Relaxed surfaces of LaCrO3 (Pnma)

Miller indices refer to the conventional cell with roughly a = 5.5 Å, b = 7.8 Å, c = 5.5 Å. A slab's termination, or an adsorbate's site, needn't be the most stable one. Unless it was free, the lattice is the bulk crystal's, which may come from another functional.

A (101) slab (20 Cr, 20 La and 60 O atoms), relaxed in r2SCAN+rVV10 with the first 36 atoms held:
100
Lattice="7.7356 0 0 0 7.7532 0 0 0 35.0203" pbc="T T F"
O 0.271 5.815 13.828
O 3.597 5.815 13.828
O 1.934 3.591 13.862
O 5.802 7.523 13.918
La 5.802 1.863 15.474
La 5.802 5.705 15.508
O 0.271 0.181 15.573
O 3.597 0.181 15.573
O 4.139 3.67 15.571
O 7.464 3.67 15.571
La 1.934 5.9 15.636
La 1.934 1.989 15.67
O 1.934 4.081 17.226
O 5.802 0.261 17.282
O 4.139 5.79 17.316
O 7.464 5.79 17.316
Cr 0 3.852 17.51
Cr 3.868 3.852 17.51
Cr 0 7.728 17.51
Cr 3.868 7.728 17.51
O 0.271 1.913 17.704
O 3.597 1.913 17.704
O 1.934 7.442 17.738
O 5.802 3.622 17.795
La 5.802 1.803 19.384
O 0.271 4.033 19.45
O 3.597 4.033 19.45
La 5.802 5.714 19.351
O 4.139 7.522 19.447
O 7.464 7.522 19.447
La 1.934 1.998 19.512
La 1.934 5.841 19.546
O 1.934 0.18 21.102
O 4.139 1.888 21.193
O 7.464 1.888 21.193
O 5.802 4.113 21.159
O 0.459 0.079 7.798
O 3.409 0.079 7.798
La 1.934 1.739 8.119
La 1.934 6.095 8.077
O 1.934 3.929 9.153
Cr 3.924 0.007 9.714
Cr 7.68 0.008 9.714
O 0.043 5.798 9.657
O 3.826 5.798 9.656
O 5.802 0.101 9.792
O 0.183 1.977 9.909
O 3.686 1.977 9.91
Cr 3.873 3.911 9.88
Cr 7.731 3.911 9.88
O 1.934 7.706 10.001
O 5.802 3.839 10.131
La 5.802 5.888 11.52
La 5.802 1.833 11.55
O 0.395 4.03 11.689
O 3.473 4.031 11.689
O 4.054 7.591 11.715
O 7.55 7.592 11.715
La 1.934 1.98 11.791
La 1.934 5.983 11.804
O 1.934 0.235 13.413
O 4.147 1.943 13.434
O 7.456 1.943 13.435
O 5.802 4.201 13.364
Cr 3.873 3.876 13.631
Cr 7.73 3.876 13.631
Cr 3.874 0.005 13.65
Cr 7.729 0.005 13.65
Cr 0.005 3.827 21.389
Cr 3.862 3.827 21.389
Cr 0.006 7.698 21.37
Cr 3.862 7.698 21.37
O 0.279 5.761 21.585
O 3.589 5.761 21.586
O 5.802 7.468 21.607
O 1.934 3.502 21.656
La 5.802 1.72 23.216
La 5.801 5.723 23.229
O 0.186 0.111 23.306
O 3.682 0.112 23.306
O 4.263 3.672 23.331
O 7.34 3.673 23.331
La 1.934 1.815 23.501
La 1.934 5.87 23.47
O 1.934 3.864 24.889
O 5.801 7.75 25.019
Cr 0.004 3.792 25.141
Cr 3.863 3.792 25.141
O 4.05 5.726 25.11
O 7.553 5.726 25.111
O 1.934 7.602 25.228
Cr 0.056 7.696 25.306
Cr 3.811 7.696 25.306
O 3.91 1.905 25.364
O 7.692 1.905 25.363
O 5.801 3.774 25.867
La 5.801 1.608 26.944
La 5.801 5.964 26.901
O 4.326 7.624 27.223
O 7.276 7.624 27.223
